Relaxed structures from a DFT study of interstitial H near the interface of Si3N4 on the polar faces of Al0.25Ga0.75N

They can include metastable forms and reference structures, such as a clean host or a free molecule. Learned potentials proposed many of the starting structures, and made any amorphous part.

A periodic cell (Al20Ga55H22N146Si50, charge -1), relaxed in HSE06:
293
Lattice="11.4786 0 0 -0.4415 11.4701 0 -0.3003 -0.2072 23.7841" pbc="T T T"
H 7.34 10.294 0.021
N 10.205 1.19 0.468
N 0.044 6.625 0.544
N 7.011 1.957 0.74
N 9.16 4.406 0.681
N 6.086 5.024 0.743
N 3.832 2.715 0.815
N 0.733 3.514 0.823
N 10.572 9.671 0.842
N 4.304 11.085 0.77
N 3.106 5.805 0.89
N 8.308 7.356 0.939
N 5.254 8.072 0.866
N 2.127 8.888 0.865
N 1.645 0.41 0.965
N 7.487 10.412 1.009
Ga 8.742 2.491 1.244
Al 9.263 10.962 1.331
Ga 6.55 0.268 1.415
Al 0.41 1.672 1.359
Ga 5.706 3.171 1.364
Ga 2.572 4.106 1.432
Ga 10.941 4.865 1.402
Al 4.761 6.298 1.408
Ga 1.81 7.03 1.413
Ga 10.144 7.846 1.355
Al 0.85 10.183 1.441
Ga 3.367 0.91 1.461
Ga 7.808 5.559 1.479
Ga 3.907 9.334 1.501
Ga 6.99 8.623 1.551
N 8.802 2.505 3.249
N 9.236 10.93 3.244
N 0.35 1.738 3.273
N 5.714 3.259 3.287
N 2.494 4.034 3.341
N 10.932 4.845 3.313
N 4.851 6.435 3.281
N 10.107 7.827 3.311
N 0.87 10.066 3.345
N 6.539 0.192 3.365
N 3.498 0.988 3.4
N 7.769 5.529 3.396
N 1.774 7.073 3.4
N 3.9 9.349 3.425
N 6.966 8.623 3.457
Ga 1.702 0.452 3.92
Ga 10.1 1.236 3.944
Ga 7.008 2 3.916
Ga 0.775 3.514 3.949
Ga 10.554 9.635 3.938
Ga 3.922 2.857 4
Ga 9.165 4.292 3.954
Al 5.925 5.025 4.012
Al 3.158 5.732 3.985
Ga -0.006 6.593 3.997
Ga 8.316 7.314 3.983
Al 5.223 8.104 3.999
Al 2.153 8.831 4.002
Ga 7.462 10.431 3.971
Ga 4.341 11.169 4.033
H 4.348 4.608 4.613
N 1.69 0.461 5.9
N 10.096 1.229 5.902
N 6.987 1.961 5.901
N 0.778 3.545 5.919
N 9.26 4.298 5.911
N 6.153 5.061 5.918
N 2.967 5.878 5.925
N 8.339 7.367 5.924
N 5.193 8.129 5.892
N 2.162 8.86 5.911
N 10.536 9.654 5.892
N 7.423 10.457 5.929
N 3.888 2.725 5.965
N -0.038 6.563 5.955
N 4.371 11.127 5.992
Al 6.546 0.217 6.529
Ga 8.758 2.502 6.511
Ga 5.663 3.271 6.53
Ga 2.578 4.057 6.523
Al 10.989 4.801 6.522
Ga 7.894 5.564 6.512
Ga 4.774 6.313 6.524
Al 1.705 7.112 6.513
Ga 10.11 7.876 6.533
Ga 6.973 8.642 6.502
Al 3.897 9.362 6.52
Ga 0.831 10.151 6.547
Ga 9.21 10.918 6.544
Ga 3.452 0.957 6.568
Ga 0.388 1.743 6.553
N 6.536 0.218 8.441
N 10.993 4.792 8.427
N 1.714 7.109 8.408
N 3.921 9.33 8.419
N 3.421 0.996 8.541
N 0.416 1.703 8.534
N 8.757 2.503 8.461
N 5.633 3.284 8.503
N 2.609 4.009 8.497
N 7.839 5.559 8.457
N 4.827 6.32 8.495
N 10.103 7.915 8.483
N 6.944 8.628 8.455
N 0.843 10.196 8.529
N 9.21 10.916 8.502
Ga 9.202 4.31 9.033
Al 6.11 5.036 9.048
Ga -0.046 6.606 9.032
Ga 8.313 7.364 9.021
Al 5.221 8.091 9.032
Ga 10.087 1.238 9.106
Ga 6.979 2.001 9.09
Al 3.897 2.758 9.099
Ga 0.844 3.518 9.131
Ga 3.017 5.82 9.086
Ga 2.152 8.865 9.115
Ga 7.425 10.409 9.082
Ga 4.31 11.133 9.063
Al 1.716 0.456 9.171
Ga 10.558 9.695 9.189
N 6.127 5.002 10.949
N 8.34 7.385 10.934
N 5.209 8.088 10.925
N 3.9 2.766 11.007
N 9.195 4.312 10.962
N 2.96 5.845 11.042
N -0.025 6.643 10.96
N 4.264 11.047 11.01
N 1.685 0.455 11.101
N 10.066 1.296 11.056
N 7.037 1.98 11.067
N 0.816 3.498 11.135
N 2.175 8.811 11.087
N 7.428 10.411 11.051
N 10.555 9.756 11.216
Ga 10.966 4.865 11.529
Ga 6.464 0.168 11.592
Al 0.35 1.711 11.648
Al 8.783 2.578 11.579
Ga 5.668 3.231 11.623
Ga 7.859 5.62 11.58
Ga 4.779 6.272 11.554
Ga 10.094 7.902 11.607
Ga 6.979 8.597 11.568
Al 3.923 9.266 11.604
Ga 3.478 0.969 11.702
Al 1.664 7.074 11.677
Ga 9.129 11.028 11.749
Ga 2.601 4.061 11.778
Ga 0.939 10.12 11.868
H 0.227 1.511 13.228
H 3.734 1.128 13.292
N 6.09 0.016 13.426
N 8.936 2.944 13.387
N 10.79 5.199 13.459
N 8.071 5.767 13.499
N 5.002 6.101 13.456
N 9.98 7.813 13.502
N 6.969 8.274 13.457
N 1.381 7.156 13.552
N 4.048 8.686 13.56
N 5.563 3.138 13.734
N 2.941 4.279 13.659
N 9.011 0.005 13.813
N 1.566 9.831 13.821
H 6.533 3.39 13.95
H -0.025 4.534 13.881
Si 9.146 4.564 13.93
Si 8.385 7.408 14.01
Si 5.478 7.611 14.043
H 4.255 9.618 13.951
Si -0.226 6.839 14.117
Si 4.541 4.651 14.213
H 0.443 2.648 14.304
Si 2.373 8.346 14.316
Si 5.593 1.349 14.446
H 9.309 10.982 14.362
Si 6.946 11.195 14.491
Si 8.831 1.725 14.569
N 0.548 3.386 15.009
N 7.25 1.39 15.149
Si 2.166 3.906 15.124
Si 0.889 10.602 15.116
N 1.517 0.804 15.38
N 10.665 10.651 15.536
N 9.197 4.316 15.598
N 3.359 2.743 15.705
N 8.452 7.854 15.718
N 4.649 0.472 15.768
N 10.093 1.837 15.768
N 5.676 7.655 15.755
N 6.577 10.181 15.789
N 4.688 4.837 15.946
N -0.398 6.79 15.87
Si 10.61 3.458 16.025
N 2.795 8.047 16.009
Si -0.105 0.808 16.138
Si 3.015 1.182 16.141
H 9.038 5.106 16.206
N 1.933 5.255 16.253
Si 7.022 8.591 16.292
Si 4.361 7.932 16.747
Si 4.52 3.347 16.839
Si 9.794 7.583 16.752
N 1.273 10.022 16.754
Si 5.258 10.869 16.777
H 6.399 2.056 16.919
Si 0.479 5.752 17.008
Si 3.426 5.398 17.055
Si -0.377 10.201 17.156
Si 2.498 9.16 17.45
N 4.23 9.578 17.376
N 11.058 4.215 17.466
N 5.674 2.361 17.573
H 6.804 6.057 17.695
N 2.576 1.361 17.783
N 10.287 8.916 17.791
N -0.156 0.316 17.861
N 9.393 6.433 17.945
N 6.83 0.125 18.031
N 4.04 6.705 17.951
N 7.069 8.773 18.006
N 3.482 4.009 18.056
H 2.022 0.624 18.191
N 0.593 6.748 18.441
H 8.725 2.147 18.543
Si 7.922 5.997 18.652
Si 7.353 10.365 18.731
Si 2.665 2.732 18.794
Si 10.051 3.893 18.904
Si 5.885 1.286 19.008
N 9.642 2.212 18.973
N 8.346 4.431 19.193
Si 10.56 6.515 19.232
N 2.098 8.844 19.185
Si 10.353 0.688 19.279
N 8.964 10.676 19.352
Si 10.095 9.299 19.492
Si 6.492 8.128 19.572
Si 4.264 6.279 19.671
N 4.967 -0.067 19.802
N 1.296 3.033 19.823
Si 1.592 7.265 19.792
N 10.923 4.978 19.929
N 3.819 2.288 19.96
N 5.415 4.906 20.013
N 2.554 5.862 20.124
N 7.49 6.864 20.1
N 4.885 7.927 20.118
N 6.391 2.487 20.215
N 9.886 7.776 20.172
N 6.629 9.757 20.169
N 2.127 0.321 20.35
Si 7.099 4.056 20.292
N -0.037 9.891 20.437
Si 1.709 10.064 20.424
Si 1.115 4.658 20.471
Si 3.761 0.73 20.648
Si 4.888 3.368 20.604
Si 4.772 9.745 20.652
Si 1.117 1.599 20.904
N 10.979 0.934 20.994
H -0.393 10.706 20.951
Si 8.683 7.373 21.327
N 0.686 7.359 21.399
H 0.139 8.217 21.352
N 3.13 9.893 21.515
Si 7.249 10.095 21.769
N 8.364 0.275 22.024
N 7.339 4.327 22.023
N 0.758 4.822 22.178
N 9.538 6.029 22.217
N 8.186 8.744 22.17
N 5.518 10.152 22.248
N 4.058 0.942 22.32
N 4.497 3.643 22.252
H 7.572 0.808 22.401
Si 9.801 1.25 22.386
N 1.655 2.295 22.387
N 10.09 3.03 22.375
H 5.451 6.136 22.371
Si -0.172 6.236 22.511
Si 8.943 4.403 22.697
Si 5.753 4.751 22.785
Si 4.043 10.835 22.81
Si 3.412 2.412 22.89
Si 0.35 3.342 22.893
H 4.995 7.971 23.637
H 1.891 8.655 23.63
H 10.23 9.447 23.604
H 7.954 7.289 23.712

A periodic cell (Al40Ga110H42N292Si100), relaxed in HSE06:
584
Lattice="11.0371 11.4701 0 -11.9201 11.4701 0 -0.3003 -0.2072 23.7841" pbc="T T T"
H -4.184 10.317 0.019
H 7.295 10.317 0.019
N 0.04 6.633 0.532
N -1.722 12.673 0.473
N 9.757 12.673 0.473
N -0.402 18.103 0.532
N -2.305 4.411 0.677
N -2.746 15.881 0.677
N 0.751 3.524 0.835
N 2.123 8.902 0.846
N -0.915 9.683 0.827
N -7.173 11.077 0.769
N 4.305 11.077 0.769
N -4.928 13.452 0.801
N 6.55 13.452 0.801
N -8.088 14.186 0.83
N 3.39 14.186 0.83
N 0.31 14.994 0.835
N -5.83 16.498 0.763
N 5.648 16.498 0.763
N 1.682 20.372 0.846
N -1.357 21.153 0.827
N -3.173 7.374 0.919
N -6.234 8.043 0.914
N 5.244 8.043 0.914
N -3.614 18.844 0.919
N 3.1 5.808 0.963
N -4.007 10.422 1.006
N 7.471 10.422 1.006
N -10.284 11.888 0.958
N 1.195 11.888 0.958
N 2.659 17.278 0.963
Ga -3.176 13.97 1.242
Ga 8.302 13.97 1.242
Ga -1.338 7.859 1.333
Al -2.227 10.971 1.318
Al 9.252 10.971 1.318
Ga -1.779 19.33 1.333
Al 0.406 1.68 1.355
Ga -0.526 4.874 1.392
Ga -3.645 5.575 1.441
Ga 1.788 7.052 1.374
Al 0.839 10.191 1.423
Ga -5.382 11.746 1.422
Ga 6.097 11.746 1.422
Ga -8.557 12.365 1.434
Ga 2.922 12.365 1.434
Al -0.036 13.151 1.355
Ga -6.233 14.663 1.396
Ga 5.246 14.663 1.396
Ga -0.968 16.344 1.392
Ga -4.086 17.045 1.441
Ga 1.346 18.522 1.374
Al 0.397 21.661 1.423
Ga 2.579 4.096 1.456
Al 4.764 6.27 1.453
Ga -4.491 8.632 1.544
Ga 6.988 8.632 1.544
Ga -7.578 9.331 1.495
Ga 3.901 9.331 1.495
Ga 2.138 15.566 1.456
Al 4.322 17.74 1.453
N -2.251 10.938 3.235
N 9.228 10.939 3.235
N 0.358 1.758 3.272
N -2.686 2.517 3.252
N -0.515 4.848 3.306
N -1.376 7.842 3.293
N 0.861 10.077 3.33
N -0.084 13.228 3.272
N -3.128 13.987 3.252
N -0.956 16.318 3.306
N -1.818 19.312 3.293
N 0.42 21.547 3.33
N 2.575 4.055 3.403
N -3.653 5.548 3.365
N -6.652 6.33 3.374
N 4.827 6.33 3.374
N 1.732 7.114 3.37
N -7.581 9.322 3.42
N 3.898 9.322 3.42
N -5.393 11.676 3.37
N 6.085 11.676 3.37
N -8.426 12.426 3.381
N 3.053 12.426 3.381
N -6.259 14.793 3.355
N 5.22 14.793 3.355
N 2.133 15.525 3.403
N -4.094 17.018 3.365
N 1.291 18.584 3.37
N -4.53 8.614 3.452
N 6.949 8.614 3.452
Ga -2.276 4.288 3.949
Al 3.041 5.83 3.918
Ga -0.932 9.648 3.931
Ga -10.233 11.918 3.915
Ga 1.245 11.918 3.915
Ga -1.822 12.714 3.941
Ga 9.656 12.714 3.941
Ga -4.922 13.484 3.925
Ga 6.556 13.484 3.925
Ga -2.717 15.758 3.949
Al 2.6 17.3 3.918
Ga -1.374 21.118 3.931
Ga 0.803 3.522 3.963
Ga -0.033 6.609 3.991
Ga -3.148 7.342 3.977
Al -6.263 8.079 4.014
Al 5.216 8.079 4.014
Al 2.139 8.854 3.997
Ga -4.025 10.436 3.969
Ga 7.453 10.436 3.969
Ga -7.134 11.144 4.034
Ga 4.345 11.144 4.034
Ga -8.017 14.226 3.987
Ga 3.462 14.226 3.987
Ga 0.361 14.992 3.963
Al -5.831 16.527 3.973
Al 5.647 16.527 3.973
Ga -0.475 18.079 3.991
Ga -3.589 18.812 3.977
Al 1.698 20.325 3.997
N 2.999 5.843 5.846
N 2.558 17.313 5.846
N -1.381 1.227 5.893
N 0.775 3.544 5.918
N -2.226 4.3 5.899
N -0.031 6.558 5.941
N -3.143 7.36 5.913
N -6.286 8.129 5.893
N 5.193 8.129 5.893
N -9.314 8.852 5.898
N 2.165 8.852 5.898
N -0.943 9.651 5.882
N -4.056 10.455 5.921
N 7.423 10.455 5.921
N -10.226 11.931 5.889
N 1.253 11.931 5.889
N -1.823 12.697 5.893
N -4.932 13.428 5.899
N 6.547 13.428 5.899
N -8.025 14.22 5.929
N 3.454 14.22 5.929
N 0.333 15.014 5.918
N -2.668 15.77 5.899
N -5.812 16.512 5.859
N 5.666 16.512 5.859
N -0.473 18.028 5.941
N -3.585 18.83 5.913
N -1.385 21.121 5.882
N -7.11 11.129 5.985
N 4.369 11.129 5.985
Ga -2.717 2.498 6.511
Ga 2.569 4.051 6.52
Al -0.496 4.801 6.522
Ga -3.605 5.557 6.497
Ga -6.705 6.319 6.514
Ga 4.774 6.319 6.514
Al 1.722 7.093 6.489
Ga -1.365 7.873 6.533
Ga -4.503 8.644 6.504
Ga 6.976 8.644 6.504
Al -7.584 9.364 6.522
Al 3.895 9.364 6.522
Ga -10.647 10.146 6.546
Ga 0.832 10.146 6.546
Ga -2.267 10.916 6.542
Ga 9.211 10.916 6.542
Al -5.372 11.683 6.53
Al 6.107 11.683 6.53
Ga -3.158 13.968 6.511
Ga -6.251 14.728 6.531
Ga 5.227 14.728 6.531
Ga 2.128 15.521 6.52
Al -0.937 16.271 6.522
Ga -4.046 17.027 6.497
Al 1.281 18.563 6.489
Ga -1.807 19.343 6.533
Ga 0.386 1.737 6.555
Ga -8.467 12.434 6.562
Ga 3.011 12.434 6.562
Ga -0.056 13.207 6.555
N -0.487 4.789 8.418
N -3.652 5.552 8.432
N 1.726 7.094 8.38
N -4.533 8.625 8.448
N 6.946 8.625 8.448
N -7.556 9.328 8.412
N 3.923 9.328 8.412
N -5.383 11.685 8.435
N 6.096 11.685 8.435
N -0.929 16.259 8.418
N -4.093 17.022 8.432
N 1.285 18.564 8.38
N 0.417 1.699 8.526
N -2.721 2.501 8.453
N 2.611 4.007 8.48
N -6.652 6.314 8.473
N 4.826 6.314 8.473
N -1.373 7.909 8.474
N -10.633 10.189 8.519
N 0.846 10.189 8.519
N -2.267 10.913 8.494
N 9.211 10.913 8.494
N -8.497 12.47 8.524
N 2.982 12.47 8.524
N -0.025 13.17 8.526
N -3.163 13.971 8.453
N -6.289 14.753 8.489
N 5.19 14.753 8.489
N 2.17 15.477 8.48
N -1.815 19.379 8.474
Ga -2.28 4.309 9.028
Al -5.372 5.032 9.05
Ga -0.039 6.601 9.024
Ga -3.165 7.358 9.015
Al -6.256 8.088 9.027
Al 5.223 8.088 9.027
Ga -2.721 15.779 9.028
Al -5.814 16.502 9.05
Ga -0.48 18.071 9.024
Ga -3.607 18.828 9.015
Ga -1.391 1.234 9.107
Ga 0.844 3.514 9.129
Ga 3.021 5.814 9.089
Ga -9.325 8.856 9.107
Ga 2.154 8.856 9.107
Ga -4.052 10.407 9.084
Ga 7.427 10.407 9.084
Ga -7.168 11.132 9.063
Ga 4.311 11.132 9.063
Ga -1.832 12.705 9.107
Ga -4.939 13.468 9.09
Ga 6.539 13.468 9.09
Al -8.023 14.227 9.101
Al 3.456 14.227 9.101
Ga 0.402 14.985 9.129
Ga 2.58 17.284 9.089
Ga -0.919 9.692 9.189
Al -10.203 11.922 9.165
Al 1.276 11.922 9.165
Ga -1.361 21.162 9.189
N -5.351 4.998 10.944
N -0.019 6.639 10.948
N -3.137 7.379 10.924
N -6.268 8.082 10.915
N 5.211 8.082 10.915
N -5.793 16.469 10.944
N -0.46 18.11 10.948
N -3.578 18.849 10.924
N -2.283 4.311 10.951
N 2.964 5.84 11.036
N -4.049 10.409 11.048
N 7.43 10.409 11.048
N -7.213 11.045 11.003
N 4.265 11.045 11.003
N -8.018 14.234 11.001
N 3.461 14.234 11.001
N -2.725 15.781 10.951
N 2.522 17.31 11.036
N -1.411 1.293 11.05
N 0.82 3.495 11.126
N -9.302 8.805 11.076
N 2.177 8.805 11.076
N -10.234 11.92 11.088
N 1.245 11.92 11.088
N -1.852 12.763 11.05
N -4.883 13.449 11.061
N 6.596 13.449 11.061
N 0.378 14.965 11.126
N -0.922 9.752 11.209
N -1.364 21.222 11.209
Ga -0.511 4.863 11.525
Ga -0.952 16.333 11.525
Al 0.353 1.707 11.644
Al -2.693 2.577 11.576
Ga -3.618 5.617 11.581
Ga -6.697 6.269 11.557
Ga 4.782 6.269 11.557
Ga -1.382 7.897 11.602
Ga -4.497 8.593 11.563
Ga 6.982 8.593 11.563
Al -7.553 9.262 11.599
Al 3.925 9.262 11.599
Ga -5.456 11.636 11.592
Ga 6.023 11.636 11.592
Al -0.088 13.177 11.644
Al -3.134 14.047 11.576
Ga -6.252 14.697 11.627
Ga 5.227 14.697 11.627
Ga -4.06 17.087 11.581
Ga -1.823 19.367 11.602
Al 1.668 7.07 11.675
Ga -8.445 12.434 11.702
Ga 3.033 12.434 11.702
Al 1.226 18.54 11.675
Ga 2.604 4.056 11.78
Ga -2.348 11.025 11.752
Ga 9.131 11.025 11.752
Ga 2.162 15.526 11.78
Ga -10.537 10.116 11.864
Ga 0.942 10.116 11.864
H 0.237 1.508 13.223
H -0.204 12.978 13.223
H -8.213 12.589 13.285
H 3.266 12.589 13.285
N -2.536 2.944 13.382
N -5.825 11.494 13.425
N 5.654 11.494 13.425
N -2.978 14.414 13.382
N -0.683 5.197 13.452
N -3.403 5.765 13.495
N -6.471 6.101 13.454
N 5.008 6.101 13.454
N 1.386 7.155 13.547
N -1.494 7.81 13.494
N -4.504 8.273 13.451
N 6.974 8.273 13.451
N -1.125 16.667 13.452
N -3.845 17.235 13.495
N 0.945 18.626 13.547
N -1.935 19.28 13.494
N -7.426 8.685 13.553
N 4.053 8.685 13.553
N 2.948 4.278 13.658
N -6.35 14.608 13.732
N 5.129 14.608 13.732
N 2.506 15.748 13.658
N -9.909 9.832 13.814
N 1.57 9.832 13.814
N -2.901 11.475 13.807
N 8.578 11.475 13.807
H -0.019 4.533 13.875
Si -2.327 4.564 13.928
H -7.22 9.618 13.943
H 4.259 9.618 13.943
H -5.38 14.863 13.945
H 6.099 14.863 13.945
Si -2.768 16.034 13.928
H -0.461 16.003 13.875
Si -3.089 7.407 14.006
Si -5.995 7.611 14.041
Si 5.484 7.611 14.041
Si -3.53 18.877 14.006
Si -0.22 6.838 14.113
Si -0.662 18.308 14.113
Si -7.373 16.121 14.215
Si 4.106 16.121 14.215
H 0.451 2.649 14.306
Si 2.378 8.346 14.313
H 0.009 14.119 14.306
Si 1.936 19.816 14.313
H -2.162 10.982 14.359
H 9.317 10.982 14.359
Si -4.524 11.195 14.489
Si 6.955 11.195 14.489
Si -6.31 12.824 14.455
Si 5.169 12.824 14.455
Si -3.078 13.196 14.567
Si 8.401 13.196 14.567
N 0.554 3.39 15.009
N 0.113 14.86 15.009
Si 2.173 3.907 15.124
Si -10.581 10.605 15.11
Si 0.897 10.605 15.11
Si 1.731 15.377 15.124
N -4.657 12.861 15.151
N 6.822 12.861 15.151
N -10.393 12.277 15.38
N 1.086 12.277 15.38
N -0.805 10.655 15.53
N -1.247 22.125 15.53
N -2.274 4.316 15.595
N -2.716 15.787 15.595
N -3.02 7.854 15.713
N -8.552 14.217 15.707
N 2.927 14.217 15.707
N -3.462 19.324 15.713
N -1.377 1.84 15.766
N -5.795 7.657 15.752
N 5.683 7.657 15.752
N -4.894 10.182 15.787
N 6.585 10.182 15.787
N -7.26 11.948 15.77
N 4.219 11.948 15.77
N -1.819 13.31 15.766
N -0.392 6.789 15.865
N -7.223 16.309 15.947
N 4.255 16.309 15.947
N -0.833 18.259 15.865
Si -0.862 3.46 16.024
N -8.675 8.049 16.005
N 2.804 8.049 16.005
Si -1.303 14.931 16.024
Si -0.096 0.811 16.135
Si -0.537 12.281 16.135
Si -8.896 12.656 16.143
Si 2.583 12.656 16.143
H -2.439 5.106 16.202
H -2.88 16.577 16.202
N 1.941 5.256 16.253
Si -4.449 8.592 16.289
Si 7.029 8.592 16.289
N 1.5 16.726 16.253
Si -1.678 7.583 16.747
Si -7.111 7.934 16.745
Si 4.368 7.934 16.745
N -10.198 10.023 16.747
N 1.28 10.023 16.747
Si -2.119 19.053 16.747
Si -6.212 10.871 16.776
Si 5.266 10.871 16.776
Si -7.39 14.82 16.842
Si 4.089 14.82 16.842
H -5.51 13.531 16.926
H 5.969 13.531 16.926
Si 0.486 5.753 17.005
Si 0.045 17.223 17.005
Si 3.434 5.399 17.055
Si -0.369 10.201 17.149
Si 2.993 16.87 17.055
Si -0.811 21.672 17.149
Si -8.973 9.164 17.445
Si 2.506 9.164 17.445
N -7.241 9.581 17.375
N 4.238 9.581 17.375
N -0.414 4.217 17.467
N -0.856 15.687 17.467
N -6.235 13.836 17.58
N 5.244 13.836 17.58
H -4.671 6.055 17.697
H -5.112 17.525 17.697
N -1.184 8.917 17.787
N -9.331 12.833 17.788
N 2.147 12.833 17.788
N -1.625 20.387 17.787
N -0.147 0.317 17.859
N -2.08 6.434 17.943
N -0.588 11.787 17.859
N -2.521 17.904 17.943
N 4.048 6.708 17.951
N -4.402 8.774 18.004
N 7.076 8.774 18.004
N -5.081 11.596 18.032
N 6.398 11.596 18.032
N 3.606 18.179 17.951
N 3.492 4.012 18.061
N 3.051 15.482 18.061
H -9.895 12.099 18.189
H 1.584 12.099 18.189
N 0.6 6.75 18.438
N 0.159 18.22 18.438
H -3.177 13.618 18.525
H 8.302 13.618 18.525
Si -3.55 5.997 18.651
Si -4.115 10.366 18.729
Si 7.364 10.366 18.729
Si -3.992 17.468 18.651
Si -9.248 14.206 18.797
Si 2.231 14.206 18.797
Si -1.418 3.895 18.905
Si -1.86 15.365 18.905
N -1.829 2.214 18.977
Si -6.02 12.757 19.009
Si 5.459 12.757 19.009
N -2.271 13.684 18.977
N -3.125 4.434 19.2
Si -0.913 6.518 19.227
N -9.372 8.849 19.183
N 2.107 8.849 19.183
N -3.566 15.905 19.2
Si -1.354 17.988 19.227
Si -1.116 0.689 19.274
Si -1.558 12.159 19.274
N -2.505 10.677 19.351
N 8.973 10.677 19.351
Si -1.374 9.302 19.486
Si -1.816 20.772 19.486
Si -4.98 8.13 19.567
Si 6.498 8.13 19.567
Si 4.269 6.284 19.67
Si 3.828 17.754 19.67
N 1.3 3.036 19.826
Si 1.6 7.269 19.785
N -6.942 11.411 19.81
N 4.537 11.411 19.81
N 0.859 14.506 19.826
Si 1.158 18.74 19.785
N -0.548 4.983 19.932
N -0.99 16.453 19.932
N -8.106 13.769 19.979
N 3.373 13.769 19.979
N -6.5 16.382 20.028
N 4.979 16.382 20.028
N 2.56 5.866 20.125
N -3.984 6.866 20.1
N -6.587 7.931 20.119
N 4.892 7.931 20.119
N 2.118 17.336 20.125
N -4.425 18.336 20.1
N -1.585 7.779 20.169
N -4.841 9.758 20.169
N 6.637 9.758 20.169
N -5.525 13.96 20.224
N 5.954 13.96 20.224
N -2.026 19.249 20.169
Si -4.376 4.06 20.294
Si -4.817 15.53 20.294
N -0.028 9.894 20.435
Si -9.762 10.067 20.421
Si 1.716 10.067 20.421
N -9.783 11.794 20.358
N 1.695 11.794 20.358
N -0.47 21.364 20.435
Si 1.124 4.663 20.468
Si 0.683 16.133 20.468
Si -7.027 14.843 20.612
Si 4.451 14.843 20.612
Si -6.697 9.745 20.65
Si 4.782 9.746 20.65
Si -8.15 12.207 20.653
Si 3.328 12.207 20.653
Si 1.127 1.604 20.905
Si 0.685 13.074 20.905
N -0.491 0.939 20.997
H -0.386 10.706 20.951
N -0.933 12.409 20.997
H -0.827 22.176 20.951
Si -2.789 7.377 21.319
H 0.147 8.224 21.347
Si -3.231 18.848 21.319
H -0.295 19.695 21.347
N 0.693 7.366 21.398
N 0.251 18.836 21.398
N -8.34 9.893 21.516
N 3.139 9.893 21.516
Si -4.218 10.094 21.767
Si 7.26 10.094 21.767
N -4.133 4.326 22.033
N -3.547 11.748 22.02
N 7.932 11.748 22.02
N -4.575 15.797 22.033
N 0.771 4.831 22.181
N -1.936 6.032 22.212
N -3.282 8.744 22.175
N 8.197 8.744 22.175
N 0.33 16.301 22.181
N -2.378 17.502 22.212
N -5.949 10.152 22.253
N 5.53 10.152 22.253
H -4.352 12.297 22.336
H 7.127 12.297 22.336
N -7.855 12.413 22.331
N 3.624 12.413 22.331
N -7.414 15.116 22.268
N 4.064 15.116 22.268
Si -1.668 1.256 22.376
N 1.666 2.299 22.394
N -1.372 3.036 22.382
H -6.017 6.141 22.394
H 5.462 6.141 22.394
Si -2.11 12.726 22.376
N 1.224 13.769 22.394
N -1.814 14.506 22.382
Si -0.17 6.241 22.492
Si -0.612 17.711 22.492
Si -2.523 4.407 22.687
Si -2.964 15.877 22.687
Si -7.428 10.831 22.803
Si 4.051 10.83 22.803
Si -6.159 16.222 22.792
Si 5.319 16.222 22.792
Si 0.366 3.351 22.895
Si -8.5 13.885 22.894
Si 2.978 13.885 22.894
Si -0.075 14.821 22.895
H 1.891 8.683 23.61
H -1.263 9.458 23.589
H 1.45 20.153 23.61
H -1.704 20.928 23.589
H -3.526 7.331 23.694
H -6.504 7.887 23.68
H 4.974 7.887 23.68
H -3.968 18.801 23.694
